Relaxed surfaces of Pd3Au2Bi (P-3m1)

Miller indices refer to the conventional cell with roughly a = 4.7 Å, c = 5.7 Å. A slab's termination, or an adsorbate's site, needn't be the most stable one. Unless it was free, the lattice is the bulk crystal's, which may come from another functional.

A (11-20) slab (8 Au, 4 Bi and 12 Pd atoms), relaxed in r2SCAN:
24
Lattice="5.6318 0 0 0 8.0356 0 0 0 21.419" pbc="T T F"
Bi 2.816 0 6.914
Au 0.787 2.752 7.212
Au 4.845 5.284 7.212
Pd 0 0 7.366
Pd 3.648 2.688 7.454
Pd 1.984 5.347 7.454
Pd 1.931 1.231 9.299
Pd 3.701 6.805 9.299
Pd 0 4.018 9.546
Au 4.801 1.374 9.632
Au 0.83 6.661 9.632
Bi 2.816 4.018 9.725
Bi 2.816 0 11.694
Au 0.83 2.643 11.787
Au 4.801 5.392 11.787
Pd 0 0 11.874
Pd 3.701 2.787 12.12
Pd 1.931 5.249 12.12
Pd 1.984 1.329 13.965
Pd 3.648 6.706 13.965
Pd 0 4.018 14.053
Au 4.845 1.266 14.207
Au 0.787 6.77 14.207
Bi 2.816 4.018 14.505

A (11-20) slab with OH added as an adsorbate (8 Au, 4 Bi, 1 H, 1 O and 12 Pd atoms), relaxed in r2SCAN with the first 12 atoms held:
26
Lattice="5.6318 0 0 0 8.0356 0 0 0 21.419" pbc="T T F"
Bi 2.816 0 5.664
Au 0.787 2.752 5.962
Au 4.845 5.284 5.962
Pd 0 0 6.116
Pd 3.648 2.688 6.204
Pd 1.984 5.347 6.204
Pd 1.931 1.231 8.049
Pd 3.701 6.805 8.049
Pd 0 4.018 8.296
Au 4.801 1.374 8.382
Au 0.83 6.661 8.382
Bi 2.816 4.018 8.475
Bi 2.845 8.027 10.44
Au 0.874 2.658 10.502
Pd 0.075 0.012 10.643
Au 4.862 5.402 10.596
Pd 3.766 2.804 10.827
Pd 1.984 5.263 10.901
Pd 1.983 1.373 12.678
Pd 3.587 6.761 12.714
Pd 0.171 3.883 12.827
Au 4.819 1.271 12.947
Au 0.735 6.906 13.025
Bi 3.014 3.963 13.227
O 0.631 5.245 14.489
H 5.509 5.376 15.075

A (11-20) slab with OH added as an adsorbate (8 Au, 4 Bi, 1 H, 1 O and 12 Pd atoms), relaxed in r2SCAN with the first 12 atoms held:
26
Lattice="5.6318 0 0 0 8.0356 0 0 0 21.419" pbc="T T F"
Bi 2.816 0 5.664
Au 0.787 2.752 5.962
Au 4.845 5.284 5.962
Pd 0 0 6.116
Pd 3.648 2.688 6.204
Pd 1.984 5.347 6.204
Pd 1.931 1.231 8.049
Pd 3.701 6.805 8.049
Pd 0 4.018 8.296
Au 4.801 1.374 8.382
Au 0.83 6.661 8.382
Bi 2.816 4.018 8.475
Bi 2.908 0.064 10.44
Au 4.856 5.436 10.524
Pd 0.117 0.058 10.604
Au 0.836 2.733 10.595
Pd 1.985 5.325 10.848
Pd 3.711 2.88 10.924
Pd 2.08 1.369 12.719
Pd 3.705 6.726 12.712
Pd 0.043 4.134 12.848
Au 4.92 1.282 12.919
Au 0.86 6.851 12.958
Bi 2.836 4.08 13.347
O 4.76 4.044 14.79
H 4.873 4.911 15.199
